Relaxed crystal structures

La6VN (P2/c), relaxed in r2SCAN:
{"group": "P2/c", "cell": {"a": 20.145, "b": 3.627, "c": 6.837, "beta": 94.45}, "sites": [["La", "4g", 0.0994, 0.0046, 0.0218], ["La", "4g", 0.2562, 0.3242, 0.8209], ["La", "4g", 0.4305, 0.2459, 0.0752], ["V", "2e", 0, 0.4989, 0.25], ["N", "2f", 0.5, 0.7484, 0.25]]}

La6VN (P4/nmm), relaxed in r2SCAN:
{"group": "P4/nmm", "origin": 2, "cell": {"a": 3.799, "c": 34.567}, "sites": [["V", "2a", 0.75, 0.25, 0], ["La", "2c", 0.25, 0.25, 0.0754], ["La", "2c", 0.25, 0.25, 0.8414], ["La", "2c", 0.25, 0.25, 0.2351], ["La", "2c", 0.25, 0.25, 0.6886], ["La", "2c", 0.25, 0.25, 0.3925], ["La", "2c", 0.25, 0.25, 0.5352], ["N", "2c", 0.25, 0.25, 0.4635]]}

La6VN (I4mm), relaxed in r2SCAN:
{"group": "I4mm", "cell": {"a": 3.884, "c": 67.409}, "sites": [["V", "4b", 0, 0.5, 0], ["N", "2a", 0, 0, 0], ["N", "2a", 0, 0, 0.2307], ["La", "2a", 0, 0, 0.038], ["La", "2a", 0, 0, 0.5797], ["La", "2a", 0, 0, 0.1173], ["La", "2a", 0, 0, 0.6551], ["La", "2a", 0, 0, 0.1952], ["La", "2a", 0, 0, 0.7308], ["La", "2a", 0, 0, 0.2663], ["La", "2a", 0, 0, 0.8062], ["La", "2a", 0, 0, 0.3442], ["La", "2a", 0, 0, 0.8825], ["La", "2a", 0, 0, 0.4204], ["La", "2a", 0, 0, 0.962]]}

La6VN (P-1), relaxed in r2SCAN:
{"group": "P-1", "cell": {"a": 8.279, "b": 8.232, "c": 9.272, "alpha": 117.3, "beta": 100.89, "gamma": 107.02}, "sites": [["La", "2i", 0.363, 0.362, 0.1309], ["La", "2i", 0.1216, 0.3476, 0.424], ["La", "2i", 0.4597, 0.1664, 0.377], ["La", "2i", 0.2759, 0.8066, 0.919], ["La", "2i", 0.8702, 0.32, 0.7606], ["La", "2i", 0.7799, 0.8776, 0.3324], ["V", "2i", 0.0405, -0.0612, 0.1064], ["N", "2i", 0.1197, 0.014, 0.3584]]}

La6VN (P4/nmm), relaxed in r2SCAN:
{"group": "P4/nmm", "origin": 2, "cell": {"a": 3.816, "c": 102.579}, "sites": [["V", "2c", 0.25, 0.25, 0], ["V", "4f", 0.75, 0.25, 0.019], ["N", "2c", 0.25, 0.25, 0.0212], ["N", "2c", 0.25, 0.25, -0.4612], ["N", "2c", 0.25, 0.25, 0.4868], ["La", "2c", 0.25, 0.25, 0.0456], ["La", "2c", 0.25, 0.25, -0.0737], ["La", "2c", 0.25, 0.25, 0.0992], ["La", "2c", 0.25, 0.25, -0.1252], ["La", "2c", 0.25, 0.25, 0.1513], ["La", "2c", 0.25, 0.25, -0.1774], ["La", "2c", 0.25, 0.25, 0.2035], ["La", "2c", 0.25, 0.25, -0.2296], ["La", "2c", 0.25, 0.25, 0.2557], ["La", "2c", 0.25, 0.25, -0.2818], ["La", "2c", 0.25, 0.25, 0.3079], ["La", "2c", 0.25, 0.25, -0.334], ["La", "2c", 0.25, 0.25, 0.3601], ["La", "2c", 0.25, 0.25, -0.3861], ["La", "2c", 0.25, 0.25, 0.4114], ["La", "2c", 0.25, 0.25, -0.4379], ["La", "2c", 0.25, 0.25, 0.4633], ["La", "2c", 0.25, 0.25, -0.4876]]}

La6VN (Cmcm), relaxed in r2SCAN:
{"group": "Cmcm", "cell": {"a": 3.894, "b": 135.901, "c": 3.825}, "sites": [["V", "4c", 0, 0.9939, 0.25], ["V", "4c", 0, 0.5074, 0.25], ["N", "4c", 0, 0.0089, 0.25], ["N", "4c", 0, 0.2409, 0.25], ["La", "4c", 0, 0.027, 0.25], ["La", "4c", 0, 0.4523, 0.25], ["La", "4c", 0, 0.0668, 0.25], ["La", "4c", 0, 0.4138, 0.25], ["La", "4c", 0, 0.1057, 0.25], ["La", "4c", 0, 0.3748, 0.25], ["La", "4c", 0, 0.1446, 0.25], ["La", "4c", 0, 0.3358, 0.25], ["La", "4c", 0, 0.1836, 0.25], ["La", "4c", 0, 0.2973, 0.25], ["La", "4c", 0, 0.223, 0.25], ["La", "4c", 0, 0.2589, 0.25]]}

La6VN (P21/m), relaxed in r2SCAN:
{"group": "P2_1/m", "cell": {"a": 9.273, "b": 3.848, "c": 27.842, "beta": 91.34}, "sites": [["La", "2e", 0.0029, 0.25, 0.0591], ["La", "2e", 0.0043, 0.25, 0.3], ["La", "2e", 0.3289, 0.25, 0.7466], ["La", "2e", 0.3321, 0.25, 0.9797], ["La", "2e", 0.3423, 0.25, 0.2128], ["La", "2e", 0.5496, 0.25, 0.5535], ["La", "2e", 0.6625, 0.25, 0.9031], ["La", "2e", 0.6723, 0.25, 0.1374], ["La", "2e", 0.6855, 0.25, 0.6673], ["La", "2e", 0.7026, 0.25, 0.3697], ["La", "2e", 0.8565, 0.25, 0.4852], ["La", "2e", 0.9924, 0.25, 0.823], ["V", "2e", 0.0075, 0.25, 0.6023], ["V", "2e", 0.1649, 0.25, 0.4158], ["N", "2e", 0.8068, 0.25, 0.5813], ["N", "2e", 0.9638, 0.25, 0.395]]}

La2V3N (P4/nmm), no spin, relaxed in r2SCAN:
{"group": "P4/nmm", "origin": 2, "cell": {"a": 3.824, "c": 17.5}, "sites": [["V", "2c", 0.25, 0.25, -0.0023], ["V", "4f", 0.75, 0.25, 0.1094], ["N", "2c", 0.25, 0.25, 0.1241], ["La", "2c", 0.25, 0.25, 0.2669], ["La", "2c", 0.25, 0.25, -0.4306]]}
